Relaxed point defects in Te2Sn3PbMg4Zn14O32 (C2)

Each is one defect in a periodic cell, named by the atoms that it adds and removes. Nearby atoms may have rearranged, and its site needn't be the most stable one. Unless it was free, the lattice is the bulk crystal's, which may come from another functional.

Li in place of one Zn atom (LiMg8O64Pb2Sn6Te4Zn27, charge +1), loosely relaxed in r2SCAN:
112
Lattice="0 -12.1189 0 -6.1329 -6.0595 -8.567 6.1716 -6.0595 -8.5819" pbc="T T T"
Sn 0.056 -16.568 -17.101
O 0.085 -22.697 -15.253
O 0.241 -16.707 -15.025
O 0.286 -19.624 -14.906
O 0.091 -13.5 -14.824
Zn -1.513 -16.626 -14.007
Zn -1.474 -10.624 -13.95
O 1.599 -21.249 -12.946
Zn -2.999 -19.79 -12.92
O -1.362 -14.945 -12.864
O 1.387 -14.866 -12.941
Te 0.01 -13.563 -12.885
O 1.39 -12.196 -12.924
Pb 0.059 -19.813 -12.761
O 1.888 -18.217 -12.795
Zn -3.069 -13.722 -12.773
O -1.402 -12.246 -12.797
O -1.463 -18.224 -12.747
O -1.522 -9.098 -12.738
O 2.685 -17.268 -11.91
Li 1.068 -16.399 -11.918
Zn 1.533 -10.65 -11.673
Mg 4.421 -18.251 -10.879
O -0.073 -13.551 -10.942
O -2.965 -19.694 -10.764
O -2.987 -13.608 -10.766
O 3.212 -13.647 -10.764
O 3.164 -7.642 -10.781
Sn -1.671 -18.146 -10.671
Mg 4.641 -15.047 -10.692
Mg -1.66 -12.115 -10.695
Sn 4.534 -12.08 -10.705
Mg -1.658 -9.146 -10.691
O -3.075 -16.682 -10.564
O -0.264 -16.636 -10.618
Zn -1.694 -15.069 -10.64
O -2.965 -10.615 -10.626
O 3.155 -10.623 -10.58
Zn 4.514 -9.033 -10.599
O -0.172 -7.552 -10.648
O -0.091 -10.596 -10.478
Zn -4.56 -13.597 -9.688
Zn 1.532 -13.584 -9.742
Zn -4.622 -7.58 -9.723
Zn 1.59 -7.581 -9.676
O 4.639 -17.967 -8.713
O 4.71 -15.309 -8.656
Zn -3.073 -10.508 -8.655
O -1.474 -18.051 -8.608
Te 6.126 -16.682 -8.612
Sn 0.037 -16.556 -8.607
O -4.807 -15.314 -8.562
O -1.455 -15.164 -8.569
O 1.607 -15.234 -8.633
O -1.361 -11.964 -8.592
O 4.708 -12.006 -8.623
O -1.367 -9.252 -8.589
O 4.69 -9.136 -8.555
O -4.843 -18.047 -8.548
O 1.584 -18.023 -8.527
Zn -3.022 -16.532 -8.473
O -4.624 -12.005 -8.466
O 1.407 -11.976 -8.511
Te 0.023 -10.611 -8.543
Zn 3.13 -10.533 -8.458
O 1.425 -9.261 -8.511
O -4.629 -9.123 -8.511
Zn 3.11 -16.566 -8.43
Zn -1.463 -13.599 -7.404
Zn 4.665 -13.579 -7.404
Zn -1.54 -7.567 -7.449
Zn 4.621 -7.536 -7.433
O 0.138 -10.615 -6.61
O 0.183 -16.683 -6.543
O -3.179 -16.649 -6.515
Zn 1.73 -15.06 -6.502
O -3.076 -10.581 -6.532
O 3.022 -10.618 -6.477
Zn -4.411 -8.98 -6.466
Mg -4.499 -15.195 -6.432
O -3.134 -13.653 -6.36
O 3.068 -13.62 -6.363
Sn -4.395 -12.08 -6.409
Mg 1.728 -12.122 -6.414
Mg 1.701 -9.154 -6.406
O 0.207 -7.574 -6.45
O 2.987 -7.561 -6.367
O -3.111 -7.513 -6.352
Sn 1.645 -6.051 -6.424
Mg -4.463 -6.043 -6.433
O 3.015 -4.551 -6.438
O 0.183 -13.634 -6.233
Zn -1.554 -4.565 -5.495
Zn -1.512 -10.652 -5.366
O 1.569 -9.116 -4.357
O 1.544 -6.125 -4.362
O -1.319 -15.045 -4.295
O 1.447 -15.009 -4.285
Te 0.061 -13.678 -4.294
O -1.318 -12.353 -4.305
O 1.442 -12.308 -4.319
Zn -3.079 -7.668 -4.338
Pb -0.004 -7.687 -4.304
Zn -3.001 -13.905 -4.234
O -1.562 -6.117 -4.193
O -1.574 -9.122 -4.125
Zn 1.488 -10.661 -3.154
Zn 1.571 -4.55 -3.102
O -0.097 -13.611 -2.362
O -0.155 -7.516 -2.128
O -0.252 -10.608 -1.98
O -0.144 -4.552 -2.023

Li in place of one Zn atom (LiMg8O64Pb2Sn6Te4Zn27, atomic moments summing to 0.9 μB), loosely relaxed in r2SCAN:
112
Lattice="0 -12.1189 0 -6.1329 -6.0595 -8.567 6.1716 -6.0595 -8.5819" pbc="T T T"
O 0.154 -22.726 -15.218
O 0.195 -16.688 -15.087
O 0.234 -19.708 -15.027
O 0.13 -13.565 -14.811
Zn -1.512 -16.648 -14.015
Zn -1.47 -10.646 -14.01
O 1.602 -18.285 -12.963
O 1.609 -21.246 -12.946
Pb 0.046 -19.795 -12.853
O -1.369 -14.969 -12.865
O 1.417 -14.95 -12.902
Te 0.042 -13.633 -12.873
O 1.414 -12.254 -12.912
Zn 3.081 -19.771 -12.795
O -1.547 -18.242 -12.779
Zn -3.051 -13.722 -12.792
O -1.366 -12.278 -12.824
O -1.545 -9.11 -12.789
Li 1.567 -16.648 -11.712
Zn 1.545 -10.646 -11.714
O -0.084 -13.579 -10.935
O -2.965 -19.689 -10.782
O 3.157 -19.671 -10.777
O -2.987 -13.625 -10.774
O 3.192 -13.624 -10.785
Sn -1.626 -18.159 -10.706
Mg 4.481 -18.182 -10.723
Mg 4.49 -15.198 -10.723
Zn -1.668 -15.095 -10.66
Mg -1.657 -12.123 -10.725
Sn 4.526 -12.1 -10.712
O -2.968 -10.62 -10.651
Mg -1.654 -9.147 -10.732
Zn 4.46 -9.01 -10.65
O -0.186 -7.581 -10.699
O -3.018 -16.682 -10.588
O -0.196 -16.661 -10.624
O 3.182 -16.667 -10.596
O 3.159 -10.615 -10.599
O -0.091 -10.608 -10.51
Zn -4.58 -13.635 -9.691
Zn 1.534 -13.613 -9.749
Zn -4.607 -7.552 -9.716
Zn 1.556 -7.572 -9.719
Zn 3.079 -16.604 -8.658
Zn -3.087 -10.532 -8.667
O -1.473 -18.075 -8.624
O 4.777 -18.022 -8.622
Te -6.122 -16.674 -8.565
Sn 0.018 -16.565 -8.602
O 4.77 -15.323 -8.613
O -1.472 -15.175 -8.586
O 1.555 -15.199 -8.567
O -1.36 -11.969 -8.623
O 4.686 -12.003 -8.643
Te 0.022 -10.614 -8.578
Sn -6.128 -10.5 -8.56
O -1.374 -9.263 -8.612
O 4.672 -9.126 -8.598
O 1.526 -18.058 -8.521
O -4.753 -18.034 -8.523
Zn -3.016 -16.585 -8.473
O -4.739 -15.317 -8.533
O -4.645 -12.006 -8.505
O 1.407 -11.974 -8.532
Zn 3.128 -10.533 -8.479
O 1.416 -9.259 -8.54
O -4.628 -9.123 -8.538
Zn -1.53 -7.581 -7.452
Zn -1.5 -13.6 -7.424
Zn 4.638 -13.631 -7.448
Zn 4.653 -7.551 -7.425
O 3.043 -16.68 -6.578
O -3.113 -10.62 -6.554
O 0.135 -10.61 -6.641
O -3.139 -16.679 -6.497
O 0.187 -16.678 -6.53
Zn 1.724 -15.067 -6.504
O 3.012 -10.614 -6.498
Zn -4.427 -9.024 -6.464
Mg -4.45 -15.21 -6.412
O -3.142 -13.64 -6.381
O 3.035 -13.612 -6.381
Sn -4.479 -12.111 -6.427
Mg 1.706 -12.115 -6.427
Mg 1.699 -9.147 -6.426
O -3.111 -7.554 -6.363
O 0.214 -7.578 -6.443
O 2.999 -7.567 -6.375
Mg -4.444 -6.061 -6.42
Sn 1.66 -6.053 -6.444
O 0.124 -13.589 -6.22
Zn -1.536 -4.53 -5.456
Zn -1.51 -10.65 -5.444
Zn 3.103 -13.717 -4.36
O 1.588 -9.118 -4.371
O 1.572 -6.114 -4.377
O -1.381 -14.979 -4.278
O 1.402 -14.982 -4.306
Te 0.006 -13.631 -4.286
O 1.4 -12.28 -4.33
Zn -3.074 -7.679 -4.341
Pb 0.009 -7.705 -4.29
O -1.381 -12.272 -4.24
O -1.577 -9.133 -4.192
O -1.54 -6.122 -4.201
Zn 1.518 -10.649 -3.136
Zn 1.56 -4.527 -3.122
O -0.097 -13.595 -2.354
O -0.191 -7.571 -2.134
O -0.155 -4.56 -2.058
O -0.118 -10.608 -1.931

Li in place of one Zn atom (LiMg16O128Pb4Sn12Te8Zn55, charge -1), loosely relaxed in r2SCAN:
224
Lattice="0.0194 -12.1189 -8.5745 -0.0194 -12.1189 8.5745 -12.2852 0 -8.5595" pbc="T T T"
O -12.153 -10.61 -15.202
Mg -10.572 -12.12 -14.986
O -12.15 -13.591 -14.782
O -10.876 -14.981 -12.857
Zn -9.184 -13.732 -12.921
Te -12.266 -13.64 -12.854
O -10.88 -12.28 -12.886
O -10.698 -9.125 -12.936
Pb -12.273 -7.698 -12.852
O -7.673 -12.174 -12.761
Zn -10.719 -16.656 -11.701
Zn -10.759 -10.647 -11.7
O -9.115 -13.632 -10.766
O -9.169 -7.565 -10.778
Mg -7.808 -15.207 -10.716
O -6.329 -13.638 -10.699
Sn -7.78 -12.109 -10.694
O -9.12 -16.674 -10.647
O -9.146 -10.621 -10.588
O -6.286 -10.629 -10.625
Zn -7.854 -9.007 -10.63
Zn -10.751 -19.694 -9.693
Zn -10.77 -13.607 -9.72
Zn -4.592 -13.638 -9.691
Zn -10.746 -7.541 -9.676
Zn -9.243 -16.591 -8.669
Zn -3.088 -10.533 -8.675
Li -9.244 -4.476 -8.687
Te -12.283 -22.738 -8.562
O -7.516 -18.032 -8.612
Te -6.13 -16.677 -8.563
O -7.524 -15.321 -8.601
O -7.617 -12.005 -8.625
O -1.362 -11.975 -8.62
Te -12.283 -10.611 -8.562
Sn -6.131 -10.498 -8.566
O -7.631 -9.125 -8.582
O -4.632 -9.122 -8.552
O -7.51 -5.93 -8.618
Sn -12.233 -4.441 -8.58
O -10.893 -21.377 -8.527
O -10.801 -18.063 -8.504
O -4.737 -15.322 -8.527
O -10.79 -15.184 -8.544
O -10.903 -11.973 -8.517
O -4.644 -12.004 -8.507
Zn -9.176 -10.526 -8.461
O -10.889 -9.26 -8.528
O -10.804 -5.956 -8.498
O -10.792 -3.043 -8.54
Zn -7.648 -19.668 -7.41
Zn -7.666 -13.634 -7.437
Zn -1.48 -13.627 -7.425
Zn -7.652 -7.523 -7.425
O -6.022 -16.673 -6.628
O -12.172 -10.614 -6.628
O -6.018 -4.554 -6.626
O -9.296 -22.729 -6.485
O -12.131 -16.688 -6.507
O -9.273 -16.68 -6.54
O -3.142 -16.676 -6.483
Zn -10.565 -15.068 -6.495
O -9.296 -10.614 -6.483
O -5.972 -10.63 -6.507
O -3.116 -10.618 -6.544
Zn -4.41 -9.008 -6.503
Sn -10.611 -6.037 -6.452
O -12.127 -4.575 -6.511
O -9.269 -4.555 -6.47
Zn -10.491 -2.961 -6.549
Mg -10.608 -21.266 -6.412
O -12.088 -19.703 -6.433
O -9.3 -19.692 -6.362
Sn -10.641 -18.171 -6.435
Mg -4.44 -18.178 -6.414
Mg -4.451 -15.211 -6.413
O -9.259 -13.604 -6.36
O -5.928 -13.642 -6.428
O -3.14 -13.635 -6.368
Mg -10.595 -12.117 -6.413
Sn -4.479 -12.111 -6.439
Mg -10.605 -9.143 -6.41
O -12.075 -7.583 -6.431
O -9.291 -7.58 -6.351
O -3.108 -7.543 -6.369
Mg -4.449 -6.056 -6.423
O -9.238 -1.463 -6.349
O -6.026 -19.652 -6.21
O -12.186 -13.585 -6.211
O -6.028 -7.538 -6.211
Zn -1.521 -16.654 -5.465
Zn -7.694 -22.714 -5.445
Zn -7.664 -16.709 -5.416
Zn -1.5 -10.655 -5.436
Zn -7.692 -10.591 -5.444
Zn -7.656 -4.589 -5.427
Zn -3.055 -19.784 -4.354
O -10.748 -18.244 -4.373
O -4.562 -15.183 -4.36
O -4.585 -12.183 -4.371
O -10.715 -9.122 -4.355
Zn -3.053 -7.664 -4.355
O -10.737 -6.126 -4.365
O -4.563 -3.061 -4.362
O -7.532 -21.046 -4.271
O -4.753 -21.041 -4.294
Te -6.148 -19.693 -4.275
O -4.754 -18.342 -4.319
O -10.912 -14.979 -4.3
O -1.375 -14.983 -4.28
Pb -6.146 -13.764 -4.268
Zn -9.208 -13.727 -4.344
O -10.907 -12.275 -4.321
O -7.529 -8.927 -4.264
O -4.75 -8.926 -4.29
Pb -12.29 -7.692 -4.288
Te -6.14 -7.577 -4.28
O -4.748 -6.223 -4.319
Pb -6.141 -1.636 -4.281
Zn -9.232 -19.784 -4.208
O -7.541 -18.347 -4.243
O -1.549 -18.239 -4.202
O -7.726 -15.176 -4.197
Zn -3.075 -13.731 -4.215
O -1.379 -12.285 -4.246
O -7.694 -12.174 -4.194
O -1.569 -9.122 -4.209
Zn -9.23 -7.663 -4.213
O -7.528 -6.224 -4.231
O -1.55 -6.12 -4.201
O -7.712 -3.059 -4.186
Zn -4.591 -22.707 -3.118
Zn -10.728 -16.651 -3.099
Zn -4.651 -16.709 -3.119
Zn -10.78 -10.648 -3.126
Zn -4.591 -10.597 -3.118
Zn -4.628 -4.589 -3.132
O -0.107 -13.591 -2.359
O -6.261 -19.656 -2.346
O -6.25 -7.536 -2.346
Mg -1.678 -21.265 -2.155
O -2.99 -19.689 -2.2
O -9.149 -13.613 -2.212
O -3.031 -13.604 -2.201
Mg -1.69 -12.12 -2.151
Mg -1.675 -9.146 -2.153
O -2.983 -7.572 -2.206
O -9.177 -7.543 -2.195
O -3.023 -1.488 -2.201
O -2.986 -22.734 -2.081
O -0.203 -19.699 -2.142
Mg -7.892 -18.161 -2.116
Sn -1.651 -18.165 -2.134
O -9.157 -16.679 -2.091
O -0.155 -16.69 -2.066
Mg -7.885 -15.225 -2.113
Zn -1.725 -15.069 -2.072
O -6.356 -13.638 -2.122
Sn -7.798 -12.108 -2.128
O -6.306 -10.626 -2.053
O -2.986 -10.613 -2.081
Zn -7.874 -9.007 -2.059
O -0.202 -7.581 -2.139
Mg -7.839 -6.06 -2.143
Sn -1.646 -6.046 -2.129
O -0.167 -4.561 -2.078
Zn -1.716 -2.953 -2.063
O -3.019 -16.675 -2.031
O -9.164 -10.615 -2.017
O -3.018 -4.561 -2.024
O -6.275 -16.672 -1.926
O -0.112 -10.614 -1.938
O -6.263 -4.554 -1.923
Zn -4.644 -19.646 -1.139
Zn -4.622 -13.653 -1.11
Zn -10.785 -13.63 -1.133
Zn -4.628 -7.548 -1.146
O -1.49 -18.064 -0.066
O -7.64 -12.007 -0.057
Zn -3.107 -10.533 -0.101
O -1.483 -5.938 -0.065
O -1.393 -21.382 -0.039
Te -6.193 -16.673 0.011
Sn -0.006 -16.558 -0.007
O -7.552 -15.319 -0.033
O -4.764 -15.328 0.048
O -1.505 -15.184 -0.023
O -1.382 -11.97 -0.047
Sn -6.15 -10.505 0.009
O -1.393 -9.26 -0.037
O -7.648 -9.125 -0.01
O -4.652 -9.127 0.024
O -1.489 -3.08 -0.022
O -4.771 -18.017 0.055
Zn -3.063 -16.594 0.099
O -10.915 -11.968 0.056
O -4.662 -12.007 0.067
Zn -9.195 -10.535 0.112
O -4.769 -5.916 0.057
Zn -3.025 -4.475 0.114
Zn -1.539 -19.693 1.121
Zn -7.69 -13.672 1.11
Zn -1.521 -13.608 1.149
Zn -1.523 -7.559 1.123
O -3.136 -10.62 2.03
O -3.164 -16.673 2.084
O -5.952 -13.639 2.141
Sn -4.506 -12.108 2.135
O -5.994 -10.627 2.067
Zn -4.426 -9.007 2.071
Mg -4.48 -15.21 2.154
O -3.167 -13.631 2.209
O -3.121 -7.544 2.206
Zn -1.562 -16.652 3.122
Zn -1.52 -10.644 3.137
O -4.603 -12.176 4.205
O -1.403 -14.98 4.291
Te -0.011 -13.633 4.283
O -1.405 -12.279 4.323
Zn -3.098 -13.73 4.36
O -1.588 -9.117 4.368
O -0.124 -13.586 6.212
Mg -1.706 -12.121 6.423
O -0.132 -10.611 6.638
